Relaxed crystal structures

BN (P42/mnm), relaxed in r2SCAN:
{"group": "P4_2/mnm", "cell": {"a": 4.403, "c": 2.539}, "sites": [["B", "4g", 0.3258, 0.6742, 0], ["N", "4f", 0.3123, 0.3123, 0]]}
